Relaxed structures: In0.5Ga0.5Sb/In0.1875Al0.8125As0.5Sb0.5 on GaSb(001)

Each layer is strained to the substrate's lattice, and an alloy is one quasirandom cell.

A superlattice of the two layers (Al20As12Ga12In16Sb36), relaxed in r2SCAN:
96
Lattice="8.6394 0 0 0 8.6394 0 0 0 37.1085" pbc="T T T"
Ga 4.328 4.437 0.698
Ga 8.618 4.35 0.709
Ga 4.314 8.537 0.705
In 0.027 8.638 0.857
Sb 2.159 4.352 2.2
Sb 6.468 4.412 2.27
Sb 6.348 8.55 2.395
Sb 2.318 8.628 2.393
In 2.242 2.235 4.007
In 6.411 2.201 3.987
Ga 6.44 6.44 3.962
In 2.193 6.422 4.053
Sb 0.002 2.156 5.646
Sb 8.512 6.475 5.571
Sb 4.444 6.374 5.691
Sb 4.333 2.278 5.833
In 8.603 4.342 7.354
Ga 4.376 4.374 7.394
In 4.359 8.602 7.375
In 8.59 8.608 7.357
Sb 2.259 4.422 8.948
Sb 6.396 4.319 9.067
Sb 2.15 8.536 9.058
Sb 6.48 0.01 9.176
In 2.195 2.194 10.634
Ga 2.195 6.442 10.632
Ga 6.453 6.447 10.629
Ga 6.443 2.2 10.652
Sb 8.636 6.374 12.108
Sb 8.537 2.281 12.22
Sb 4.332 6.473 12.216
Sb 4.422 2.148 12.327
Ga 4.35 4.344 13.795
Ga 8.59 4.369 13.814
Ga 4.384 8.594 13.817
In 8.58 8.609 13.763
Sb 2.238 0.003 15.31
Sb 2.162 4.32 15.264
Sb 6.455 4.423 15.401
Sb 6.409 8.535 15.512
In 2.179 2.165 17.029
In 2.193 6.476 17.017
In 6.45 2.197 17.093
Ga 6.437 6.441 17.111
Sb 8.58 6.39 18.649
Sb 4.285 2.137 18.835
Sb 0.023 2.234 18.776
Sb 4.368 6.484 18.756
Al 4.219 4.328 20.287
Al 0.097 4.357 20.338
Al 4.312 8.614 20.375
In 8.629 8.587 20.365
As 2.191 4.356 21.729
Sb 6.445 4.321 21.758
As 2.261 8.603 21.799
As 6.359 8.615 21.804
Al 2.199 2.169 23.042
Al 2.266 6.471 23.139
Al 6.43 2.04 23.174
Al 6.339 6.575 23.213
Sb 0.032 2.187 24.591
Sb 8.636 6.436 24.563
As 4.287 6.508 24.624
Sb 4.271 2.125 24.71
Al 4.323 4.462 26.037
Al 8.609 4.329 26.153
Al 4.221 8.485 26.166
In 0.092 8.613 26.287
Sb 2.193 4.437 27.599
Sb 6.417 4.353 27.684
As 2.299 8.482 27.709
Sb 6.357 8.604 27.783
In 2.308 2.074 29.1
Al 6.314 2.183 29.242
Al 2.208 6.547 29.227
Al 6.455 6.454 29.334
As 0.051 6.428 30.546
Sb 8.596 2.229 30.617
As 4.29 6.501 30.657
As 4.366 2.143 30.753
Al 4.228 4.348 31.964
Al 0.138 4.464 32.047
Al 4.322 8.617 32.066
In 0.007 8.532 32.154
As 2.224 4.365 33.435
Sb 6.46 4.378 33.415
As 2.302 8.623 33.528
As 6.347 8.59 33.525
Al 6.451 2.081 34.8
Al 2.211 2.19 34.764
Al 2.313 6.478 34.85
Al 6.333 6.561 34.948
Sb 0.011 2.211 36.268
Sb 0.025 6.455 36.25
Sb 4.33 2.168 36.378
As 4.3 6.488 36.371
